Relaxed structures: Fm-3m AgCl(100) on P41212 TeO2(100)

7 cells of AgCl(100) on 3 of TeO2(100), with [01-3] along [011]; the film is strained by +4.0% and −1.1% in the plane and −1.2% along its normal. The learned potential PET-MAD placed the film on the substrate, for up to three pairs of terminations. DFT then relaxed up to 6 Å on each side of the interface, with the rest of the substrate held and the rest of the film rigid, and the same atoms of each slab alone.

The interface (56 Ag, 56 Cl, 96 O and 48 Te atoms), relaxed in r2SCAN+rVV10:
256
Lattice="4.7759 7.6001 0 -9.5518 7.6001 0 0 0 53.76" pbc="T T F"
Te -4.876 7.51 6.841
Te -0.1 7.51 6.841
Te 4.676 7.51 6.841
O -6.37 6.397 7.016
O -1.594 6.397 7.016
O 3.181 6.397 7.016
O -0.716 1.507 7.578
O -5.492 9.107 7.578
O -0.716 9.107 7.578
O -3.124 4.142 7.812
O 1.652 4.142 7.812
O -3.124 11.742 7.812
O -8.668 6.99 8.4
O -3.892 6.99 8.4
O 0.884 6.99 8.4
Te -2.534 5.553 8.797
Te 2.242 5.553 8.797
Te -2.534 13.153 8.797
Te -2.299 2.028 9.05
Te -7.075 9.628 9.05
Te -2.299 9.628 9.05
O -1.153 3.411 9.634
O -5.928 11.011 9.634
O -1.153 11.011 9.634
O -6.433 8.184 10.14
O -1.657 8.184 10.14
O 3.119 8.184 10.14
O -4.053 5.252 10.233
O 0.723 5.252 10.233
O -4.053 12.852 10.233
O 1.242 2.409 10.695
O -3.534 10.009 10.695
O 1.242 10.009 10.695
Te -4.66 3.823 11.3
Te 0.116 3.823 11.3
Te -4.66 11.423 11.3
Te -4.909 7.614 11.461
Te -0.133 7.615 11.461
Te 4.643 7.615 11.461
O -6.035 6.19 12.01
O -1.259 6.19 12.01
O 3.517 6.19 12.01
O -0.656 1.411 12.638
O -3.045 4.289 12.561
O 1.731 4.289 12.561
O -5.432 9.011 12.638
O -0.656 9.011 12.638
O -3.045 11.889 12.561
O -8.396 7.111 13.137
O -3.62 7.111 13.137
O 1.155 7.111 13.137
Te -2.497 5.7 13.684
Te 2.279 5.7 13.684
Te -2.497 13.3 13.684
Te -2.279 1.9 13.902
Te -7.055 9.5 13.902
Te -2.279 9.5 13.902
O -1.155 3.311 14.45
O -5.931 10.911 14.45
O -1.155 10.911 14.45
O -4.119 5.211 14.949
O 0.656 5.211 14.949
O -4.119 12.811 14.949
O -6.507 8.089 15.026
O -1.731 8.089 15.026
O 3.045 8.089 15.026
O 1.233 2.389 15.525
O -3.543 9.989 15.525
O 1.233 9.989 15.525
Te -4.667 3.8 16.072
Te 0.109 3.8 16.072
Te -4.667 11.4 16.072
Te -4.885 7.6 16.29
Te -0.109 7.6 16.29
Te 4.667 7.6 16.29
O -6.008 6.189 16.838
O -1.233 6.189 16.838
O 3.543 6.189 16.838
O -3.045 4.289 17.337
O 1.731 4.289 17.337
O -3.045 11.889 17.337
O -0.656 1.411 17.414
O -5.432 9.011 17.414
O -0.656 9.011 17.414
O -8.396 7.111 17.913
O -3.62 7.111 17.913
O 1.155 7.111 17.913
Te -2.497 5.7 18.46
Te 2.279 5.7 18.46
Te -2.497 13.3 18.46
Te -2.279 1.9 18.678
Te -7.055 9.5 18.678
Te -2.279 9.5 18.678
O -1.155 3.311 19.226
O -5.931 10.911 19.226
O -1.155 10.911 19.226
O -4.119 5.211 19.725
O 0.656 5.211 19.725
O -4.119 12.811 19.725
O -6.507 8.089 19.802
O -1.731 8.089 19.802
O 3.045 8.089 19.802
O 1.23 2.382 20.328
O -3.527 9.982 20.324
O 1.244 9.987 20.328
Te -4.655 3.807 20.871
Te 0.115 3.809 20.87
Te -4.636 11.406 20.881
Te -4.86 7.607 21.058
Te -0.117 7.591 21.052
Te 4.66 7.629 21.053
O -1.203 6.146 21.59
O 3.553 6.196 21.628
O -5.941 6.188 21.69
O -3.051 11.944 22.13
O -0.708 1.405 22.206
O -3.047 4.331 22.15
O 1.708 4.326 22.159
O -5.424 9.011 22.175
O -0.716 8.975 22.178
O -8.342 7.188 22.624
O -3.507 7.213 22.641
O 1.138 7.123 22.718
Te 2.316 5.752 23.232
Te -2.475 5.763 23.253
Te -2.505 13.37 23.271
Te -2.278 1.858 23.518
Te -7.034 9.323 23.494
Te -2.215 9.387 23.575
O -0.922 10.841 23.901
O -1.022 3.283 24.031
O -5.804 10.773 24.054
O -4.073 5.34 24.512
O -4.219 12.93 24.461
O -6.507 7.931 24.561
O 2.992 8.093 24.642
O -1.608 8.073 24.689
O 0.859 5.119 24.769
O 1.33 2.264 25.165
O 1.416 10.188 25.253
O -3.197 10.33 25.286
Te -4.73 3.862 25.469
Te -4.688 11.441 25.492
Te 0.122 3.623 25.587
Ag 1.489 7.707 26.219
Ag -7.318 8.201 26.847
Ag -2.031 7.369 26.871
Cl -4.614 8.167 27.311
Cl -2.866 4.794 27.537
Cl -0.405 0.645 27.62
Cl -2.955 12.84 27.562
Cl -0.474 9.548 27.716
Ag 3.167 5.977 27.793
Cl 0.297 6.249 27.757
Cl -7.066 11.117 27.759
Ag -2.381 2.285 28.089
Ag -2.928 10.099 28.052
Ag -5.347 5.998 28.325
Ag -2.607 4.308 30.325
Cl -2.129 7.061 30.348
Cl -7.221 8.026 30.259
Ag -3.303 13.08 30.323
Ag -0.38 0.988 30.358
Cl -0.052 3.68 30.389
Cl -5.3 4.569 30.428
Cl 3.54 5.929 30.444
Ag 0.714 6.364 30.365
Ag -4.62 7.792 30.387
Cl 1.599 8.992 30.436
Ag -1.128 9.524 30.376
Cl -4.038 10.449 30.378
Ag -6.834 10.815 30.364
Cl -0.586 0.992 33.081
Ag 0.096 3.706 33.081
Cl -2.633 4.249 33.081
Ag -5.362 4.792 33.081
Ag 3.507 5.878 33.081
Cl 0.778 6.421 33.081
Ag -1.951 6.964 33.081
Cl -4.68 7.506 33.081
Ag -7.409 8.049 33.081
Ag 1.46 9.135 33.081
Cl -1.269 9.678 33.081
Ag -3.998 10.221 33.081
Cl -6.727 10.764 33.081
Cl -3.315 12.935 33.081
Ag -0.586 0.992 35.798
Cl 0.096 3.706 35.798
Ag -2.633 4.249 35.798
Cl -5.362 4.792 35.798
Cl 3.507 5.878 35.798
Ag 0.778 6.421 35.798
Cl -1.951 6.964 35.798
Ag -4.68 7.506 35.798
Cl -7.409 8.049 35.798
Cl 1.46 9.135 35.798
Ag -1.269 9.678 35.798
Cl -3.998 10.221 35.798
Ag -6.727 10.764 35.798
Ag -3.315 12.935 35.798
Cl -0.586 0.992 38.515
Ag 0.096 3.706 38.515
Cl -2.633 4.249 38.515
Ag -5.362 4.792 38.515
Ag 3.507 5.878 38.515
Cl 0.778 6.421 38.515
Ag -1.951 6.964 38.515
Cl -4.68 7.506 38.515
Ag -7.409 8.049 38.515
Ag 1.46 9.135 38.515
Cl -1.269 9.678 38.515
Ag -3.998 10.221 38.515
Cl -6.727 10.764 38.515
Cl -3.315 12.935 38.515
Ag -0.586 0.992 41.233
Cl 0.096 3.706 41.233
Ag -2.633 4.249 41.233
Cl -5.362 4.792 41.233
Cl 3.507 5.878 41.233
Ag 0.778 6.421 41.233
Cl -1.951 6.964 41.233
Ag -4.68 7.506 41.233
Cl -7.409 8.049 41.233
Cl 1.46 9.135 41.233
Ag -1.269 9.678 41.233
Cl -3.998 10.221 41.233
Ag -6.727 10.764 41.233
Ag -3.315 12.935 41.233
Cl -0.565 1.002 43.915
Cl -2.612 4.26 43.915
Cl 0.799 6.431 43.915
Cl -4.659 7.517 43.915
Cl -1.248 9.688 43.915
Cl -6.706 10.774 43.915
Cl -3.294 12.945 43.915
Ag 0.116 3.714 44.036
Ag -5.342 4.799 44.036
Ag 3.528 5.885 44.036
Ag -1.93 6.971 44.036
Ag -7.388 8.057 44.036
Ag 1.481 9.142 44.036
Ag -3.977 10.228 44.036
Ag -0.572 1.018 46.589
Ag -2.619 4.276 46.589
Ag 0.793 6.447 46.589
Ag -4.665 7.533 46.589
Ag -1.254 9.704 46.589
Ag -6.712 10.79 46.589
Ag -3.301 12.961 46.589
Cl 0.11 3.734 46.786
Cl -5.348 4.82 46.786
Cl 3.522 5.906 46.786
Cl -1.936 6.992 46.786
Cl -7.395 8.077 46.786
Cl 1.475 9.163 46.786
Cl -3.983 10.249 46.786

The strained slab of Fm-3m AgCl(100) alone (56 Ag and 56 Cl atoms), relaxed in r2SCAN+rVV10:
112
Lattice="4.7759 7.6001 0 -9.5518 7.6001 0 0 0 33.6" pbc="T T F"
Cl 0.024 1.405 7.222
Cl -2.004 4.674 7.206
Cl 1.41 6.824 7.212
Cl -4.057 7.924 7.216
Cl -0.635 10.077 7.215
Cl -6.099 11.171 7.209
Cl -2.688 13.344 7.21
Ag 0.83 4.207 7.546
Ag -1.216 7.458 7.542
Ag -6.684 8.559 7.545
Ag 2.176 9.653 7.538
Ag -5.311 13.98 7.547
Ag -4.625 5.308 7.558
Ag -3.262 10.726 7.55
Ag -0.507 1.001 9.901
Ag -2.56 4.258 9.884
Ag 0.853 6.435 9.886
Ag -4.605 7.513 9.895
Ag -1.193 9.68 9.891
Ag -6.654 10.772 9.889
Ag -3.245 12.942 9.888
Cl 0.177 3.725 10.072
Cl -5.286 4.796 10.072
Cl 3.588 5.886 10.073
Cl -1.871 6.974 10.073
Cl -7.326 8.058 10.07
Cl 1.549 9.149 10.071
Cl -3.918 10.232 10.073
Cl -0.513 0.986 12.728
Ag 0.169 3.7 12.728
Cl -2.56 4.243 12.728
Ag -5.289 4.785 12.728
Ag 3.581 5.871 12.728
Cl 0.852 6.414 12.728
Ag -1.877 6.957 12.728
Cl -4.606 7.5 12.728
Ag -7.335 8.043 12.728
Ag 1.534 9.128 12.728
Cl -1.195 9.671 12.728
Ag -3.924 10.214 12.728
Cl -6.653 10.757 12.728
Cl -3.242 12.928 12.728
Ag -0.513 0.986 15.445
Cl 0.169 3.7 15.445
Ag -2.56 4.243 15.445
Cl -5.289 4.785 15.445
Cl 3.581 5.871 15.445
Ag 0.852 6.414 15.445
Cl -1.877 6.957 15.445
Ag -4.606 7.5 15.445
Cl -7.335 8.043 15.445
Cl 1.534 9.128 15.445
Ag -1.195 9.671 15.445
Cl -3.924 10.214 15.445
Ag -6.653 10.757 15.445
Ag -3.242 12.928 15.445
Cl -0.513 0.986 18.162
Ag 0.169 3.7 18.162
Cl -2.56 4.243 18.162
Ag -5.289 4.785 18.162
Ag 3.581 5.871 18.162
Cl 0.852 6.414 18.162
Ag -1.877 6.957 18.162
Cl -4.606 7.5 18.162
Ag -7.335 8.043 18.162
Ag 1.534 9.128 18.162
Cl -1.195 9.671 18.162
Ag -3.924 10.214 18.162
Cl -6.653 10.757 18.162
Cl -3.242 12.928 18.162
Ag -0.513 0.986 20.88
Cl 0.169 3.7 20.88
Ag -2.56 4.243 20.88
Cl -5.289 4.785 20.88
Cl 3.581 5.871 20.88
Ag 0.852 6.414 20.88
Cl -1.877 6.957 20.88
Ag -4.606 7.5 20.88
Cl -7.335 8.043 20.88
Cl 1.534 9.128 20.88
Ag -1.195 9.671 20.88
Cl -3.924 10.214 20.88
Ag -6.653 10.757 20.88
Ag -3.242 12.928 20.88
Cl -0.492 0.996 23.562
Cl -2.538 4.253 23.562
Cl 0.873 6.424 23.562
Cl -4.585 7.51 23.562
Cl -1.174 9.682 23.562
Cl -6.632 10.767 23.562
Cl -3.221 12.939 23.562
Ag 0.19 3.707 23.683
Ag -5.268 4.793 23.683
Ag 3.601 5.879 23.683
Ag -1.857 6.964 23.683
Ag -7.315 8.05 23.683
Ag 1.555 9.136 23.683
Ag -3.904 10.221 23.683
Ag -0.498 1.012 26.236
Ag -2.545 4.269 26.236
Ag 0.866 6.441 26.236
Ag -4.592 7.526 26.236
Ag -1.18 9.698 26.236
Ag -6.639 10.783 26.236
Ag -3.227 12.955 26.236
Cl 0.184 3.728 26.433
Cl -5.274 4.813 26.433
Cl 3.595 5.899 26.433
Cl -1.863 6.985 26.433
Cl -7.321 8.071 26.433
Cl 1.548 9.156 26.433
Cl -3.91 10.242 26.433
